Relaxed crystal structures

Zr2O3(TeO3) (P21), relaxed in r2SCAN:
{"group": "P2_1", "cell": {"a": 8.322, "b": 5.246, "c": 5.513, "beta": 102.48}, "sites": [["Zr", "2a", 0.1483, 0.54, -0.0159], ["Zr", "2a", 0.1655, 1.0106, 0.5967], ["Te", "2a", 0.4288, -0.0018, 0.2205], ["O", "2a", -0.0042, 0.346, 0.1673], ["O", "2a", 0.043, 0.3578, 0.6449], ["O", "2a", 0.2548, 0.7808, 0.2897], ["O", "2a", 0.3128, 0.7505, 0.8182], ["O", "2a", 0.2945, 0.2164, -0.0281], ["O", "2a", 0.3713, 0.1999, 0.4779]]}

ZrTeO4 (P21/c), relaxed in r2SCAN:
{"group": "P2_1/c", "cell": {"a": 11.586, "b": 5.195, "c": 5.443, "beta": 99.6}, "sites": [["Zr", "4e", 0.099, 0.5283, 0.2929], ["Te", "4e", 0.346, -0.0073, 0.19], ["O", "4e", 0.0186, 0.2564, 0.0209], ["O", "4e", 0.1886, 0.8518, 0.1725], ["O", "4e", 0.2509, 0.3456, 0.3594], ["O", "4e", 0.3921, 0.8041, 0.5138]]}

Zr(TeO3)2 (P21/c), relaxed in r2SCAN:
{"group": "P2_1/n", "cell": {"a": 5.305, "b": 5.062, "c": 10.297, "beta": 89.59}, "sites": [["Zr", "2a", 0, 0, 0], ["Te", "4e", 0.4986, 0.5658, 0.1664], ["O", "4e", 0.7461, 0.7086, 0.0558], ["O", "4e", 0.2643, 0.8332, 0.1239], ["O", "4e", 0.6028, 0.7114, 0.3265]]}

Zr2Sb2O7 (C2/c), relaxed in r2SCAN:
{"group": "C2/c", "cell": {"a": 22.4, "b": 5.182, "c": 5.387, "beta": 91.52}, "sites": [["Zr", "8f", 0.1994, 0.2967, 0.2342], ["Sb", "8f", 0.0697, 0.2068, 0.8732], ["O", "4a", 0, 0, 0], ["O", "8f", 0.1123, 0.085, 0.1975], ["O", "8f", 0.1566, 0.4154, 0.9014], ["O", "8f", 0.2361, 0.0077, 0.4739]]}

Zr(TeO3)2 (P21), relaxed in r2SCAN:
{"group": "P2_1", "cell": {"a": 5.67, "b": 5.31, "c": 9.787, "beta": 90.3}, "sites": [["Zr", "2a", 0.2674, 0, 0.255], ["Te", "2a", 0.2279, 0.9215, 0.6068], ["Te", "2a", 0.2384, 0.4469, 0.9395], ["O", "2a", 0.3141, 0.7945, 0.4338], ["O", "2a", 0.9837, 0.7915, 0.1787], ["O", "2a", 0.4979, 0.7812, 0.1364], ["O", "2a", 0.1945, 0.2219, 0.0833], ["O", "2a", 0.5739, 0.2134, 0.2898], ["O", "2a", 0.0443, 0.2244, 0.3749]]}

Zr(TeO3)2 (P41212), relaxed in r2SCAN:
{"group": "P4_12_12", "cell": {"a": 5.333, "c": 20.469}, "sites": [["Zr", "4a", -0.0035, -0.0035, 0], ["Te", "8b", 0.5055, 0.5962, 0.0848], ["O", "8b", 0.2725, 0.7529, 0.0298], ["O", "8b", 0.752, 0.8437, 0.0696], ["O", "8b", 0.402, 0.7202, 0.1667]]}

Zr(TeO3)2 (P21/c), relaxed in r2SCAN:
{"group": "P2_1/n", "cell": {"a": 5.111, "b": 9.08, "c": 7.175, "beta": 111.03}, "sites": [["Zr", "2a", 0, 0, 0], ["Te", "4e", 0.6993, 0.1374, 0.3426], ["O", "4e", 0.3434, 0.0526, 0.2568], ["O", "4e", 0.7531, 0.143, 0.0988], ["O", "4e", 0.5851, 0.3331, 0.3327]]}
